Relaxed structures: P63/mmc Tm(0001) on P-31m Li2ZrF6(10-11)

8 cells of Tm(0001) on 3 of Li2ZrF6(10-11), with [5-1-40] along [1-10-1]; the film is strained by +3.7% and +2.0% in the plane and −2.0% along its normal. The learned potential PET-MAD placed the film on the substrate, for up to three pairs of terminations. DFT then relaxed up to 6 Å on each side of the interface, with the rest of the substrate held and the rest of the film rigid, and the same atoms of each slab alone.

The interface (F108Li36Tm40Zr18), relaxed in r2SCAN+rVV10:
202
Lattice="7.3579 6.2692 0 -7.3579 6.2692 0 0 0 46.08" pbc="T T F"
F -4.097 5.822 7.05
F 0.808 5.822 7.05
F 5.714 5.822 7.05
F 0.829 0.865 8.036
F -1.623 7.134 8.036
F 3.282 7.134 8.036
Li -0.131 2.345 8.547
Li -2.583 8.615 8.547
Li 2.322 8.615 8.547
F -0.88 4.186 8.556
F 4.025 4.186 8.556
F 1.572 10.456 8.556
Zr -4.981 6.074 8.729
Zr -0.076 6.074 8.729
Zr 4.83 6.074 8.729
F -1.758 1.697 9.031
F -4.211 7.966 9.031
F 0.694 7.966 9.031
Li -2.426 3.481 9.545
Li 2.479 3.481 9.545
Li 0.027 9.751 9.545
F -3.327 5.219 9.639
F 1.578 5.219 9.639
F -0.875 11.489 9.639
F 0.795 2.676 10.17
F -1.658 8.945 10.17
F 3.248 8.945 10.17
F -5.73 6.149 10.667
F -0.825 6.149 10.667
F 4.08 6.149 10.667
F -1.633 3.599 11.238
F 3.272 3.599 11.238
F 0.82 9.868 11.238
Li -2.455 5.433 11.438
Li 2.45 5.433 11.438
Li -0.003 11.702 11.438
F -0.808 0.923 11.765
F -3.26 7.192 11.765
F 1.645 7.192 11.765
Zr 0.013 2.745 12.052
Zr -2.439 9.014 12.052
Zr 2.466 9.014 12.052
F -4.068 4.568 12.258
F 0.837 4.568 12.258
F -1.615 10.838 12.258
Li -4.915 6.336 12.481
Li -0.01 6.337 12.481
Li 4.895 6.337 12.481
F 1.64 1.843 12.822
F -0.813 8.112 12.822
F 4.093 8.112 12.822
F -1.635 5.513 13.306
F 3.271 5.513 13.306
F 0.818 11.783 13.306
F -0.818 2.804 13.879
F -3.271 9.074 13.879
F 1.634 9.074 13.879
F -4.089 6.474 14.348
F 0.816 6.474 14.348
F 5.722 6.474 14.348
Li -4.905 8.253 14.634
Li 0 8.253 14.634
Li 4.905 8.253 14.634
F -3.271 3.762 14.919
F 1.634 3.763 14.919
F -0.818 10.032 14.919
Zr -2.453 5.598 15.155
Zr 2.453 5.598 15.155
Zr 0 11.867 15.155
F 0.818 1.165 15.39
F -1.635 7.434 15.39
F 3.271 7.434 15.39
Li 0 2.943 15.675
Li -2.453 9.213 15.675
Li 2.453 9.213 15.675
F -0.816 4.723 15.961
F 4.089 4.723 15.961
F 1.636 10.992 15.961
F -1.635 2.123 16.43
F -4.087 8.392 16.43
F 0.818 8.392 16.43
F -3.271 5.683 17.003
F 1.634 5.683 17.003
F 6.54 5.683 17.003
F 0.816 3.083 17.472
F -1.636 9.352 17.472
F 3.269 9.352 17.472
Li -4.905 4.862 17.758
Li 0 4.862 17.758
Li 4.905 4.862 17.758
F -5.723 6.641 18.043
F -0.818 6.641 18.043
F 4.087 6.641 18.043
Zr -2.453 2.207 18.279
Zr 2.453 2.208 18.279
Zr 0 8.477 18.279
F -1.635 4.043 18.514
F 3.271 4.043 18.514
F 0.818 10.312 18.514
Li -2.453 5.822 18.8
Li 2.453 5.822 18.8
Li 0 12.091 18.8
F -0.816 1.332 19.085
F -3.269 7.601 19.085
F 1.636 7.601 19.085
F -4.087 5.001 19.554
F 0.818 5.001 19.554
F 5.723 5.001 19.554
F 1.635 2.292 20.128
F -0.818 8.562 20.128
F 4.087 8.562 20.128
F -1.614 5.923 20.636
F -6.549 5.956 20.615
F 3.213 5.968 20.626
Li -0.01 1.467 20.963
Li -2.413 7.718 21.005
Li 2.453 7.755 20.992
F 1.632 9.516 21.144
F -3.273 9.509 21.166
F -0.845 3.246 21.28
Zr -4.914 5.068 21.383
Zr 0.04 5.06 21.397
Zr 4.87 5.082 21.361
F -4.066 6.878 21.61
F 5.628 6.945 21.606
F 0.815 6.906 21.669
Li -0.044 8.692 21.931
Li 2.49 2.314 21.991
Li -2.552 2.386 22.056
F -0.843 10.483 22.117
F 1.66 4.115 22.154
F -3.292 4.202 22.262
F 0.864 1.553 22.769
F -1.53 7.829 22.809
F 3.2 8.024 22.956
F -0.706 5.117 23.302
F 4.157 5.146 23.253
F -5.699 5.217 23.255
F -3.939 8.783 23.741
F 0.684 9.1 23.652
Li 2.599 4.231 23.793
Li -0.089 10.758 23.8
Li -2.369 4.493 23.87
F 6.564 6.205 23.947
F 1.794 5.954 24.043
F -1.607 2.747 24.088
F -3.211 6.128 24.208
Zr 0.03 1.705 24.659
Zr -2.322 7.945 24.747
Zr 1.955 7.88 24.673
Li -4.805 5.521 24.844
Li 5.025 5.756 24.812
Li 0.289 5.263 24.878
F 1.255 3.536 24.97
F -0.158 7.216 25.081
F -1.721 10 25.062
F 3.896 7.208 25.337
F 2.617 9.878 25.374
F -5.74 6.997 25.59
F -3.77 8.779 26.286
F 0.302 9.273 26.436
F -0.112 2.629 26.634
Tm 1.963 3.779 27.289
Tm 0.05 7.098 27.393
Tm -1.586 10.092 27.376
Tm 3.698 6.907 27.48
Tm 2.029 9.981 27.562
Tm 0.077 0.686 27.805
Tm -1.626 3.92 27.806
Tm -3.417 7.098 27.778
Tm 3.863 4.822 30.166
Tm 1.972 1.815 30.289
Tm -3.539 4.9 30.349
Tm 0.187 4.918 30.277
Tm -1.63 8.04 30.344
Tm 0.165 11.107 30.312
Tm -1.744 1.771 30.367
Tm 1.99 8.002 30.356
Tm 0.169 0.724 33.03
Tm -1.671 3.859 33.03
Tm 2.008 3.859 33.03
Tm -3.51 6.993 33.03
Tm 0.169 6.994 33.03
Tm 3.848 6.994 33.03
Tm -1.671 10.128 33.03
Tm 2.008 10.128 33.03
Tm -1.674 1.755 35.862
Tm 2.006 1.755 35.862
Tm -3.513 4.889 35.862
Tm 0.166 4.889 35.862
Tm 3.845 4.889 35.862
Tm -1.674 8.024 35.862
Tm 2.005 8.024 35.862
Tm 0.166 11.159 35.862
Tm 0.166 0.739 38.587
Tm -1.673 3.873 38.587
Tm 2.006 3.873 38.587
Tm -3.513 7.008 38.587
Tm 0.166 7.008 38.587
Tm 3.845 7.008 38.587
Tm -1.673 10.143 38.587
Tm 2.006 10.143 38.587

The strained slab of P63/mmc Tm(0001) alone (Tm40), relaxed in r2SCAN+rVV10:
40
Lattice="7.3579 6.2692 0 -7.3579 6.2692 0 0 0 25.6" pbc="T T F"
Tm -0.069 0.542 7.43
Tm -1.908 3.676 7.43
Tm 1.771 3.677 7.43
Tm -3.747 6.811 7.432
Tm -0.068 6.811 7.428
Tm 3.61 6.811 7.43
Tm -1.908 9.945 7.431
Tm 1.771 9.946 7.431
Tm 1.77 1.554 10.079
Tm -3.748 4.688 10.08
Tm -0.069 4.688 10.079
Tm 3.61 4.688 10.079
Tm -1.908 7.822 10.08
Tm 1.77 7.822 10.079
Tm 5.449 7.822 10.08
Tm -0.069 10.957 10.08
Tm -0.069 0.533 12.815
Tm -1.908 3.668 12.815
Tm 1.77 3.668 12.815
Tm -3.748 6.803 12.815
Tm -0.069 6.803 12.815
Tm 3.61 6.803 12.815
Tm -1.908 9.937 12.815
Tm 1.77 9.937 12.815
Tm 1.768 1.564 15.647
Tm -3.751 4.698 15.647
Tm -0.072 4.699 15.647
Tm 3.607 4.699 15.647
Tm -1.911 7.833 15.647
Tm 1.768 7.833 15.647
Tm 5.447 7.833 15.647
Tm -0.072 10.968 15.647
Tm -0.071 0.548 18.372
Tm -1.911 3.683 18.372
Tm 1.768 3.683 18.372
Tm -3.75 6.817 18.372
Tm -0.071 6.817 18.372
Tm 3.608 6.817 18.372
Tm -1.911 9.952 18.372
Tm 1.768 9.952 18.372
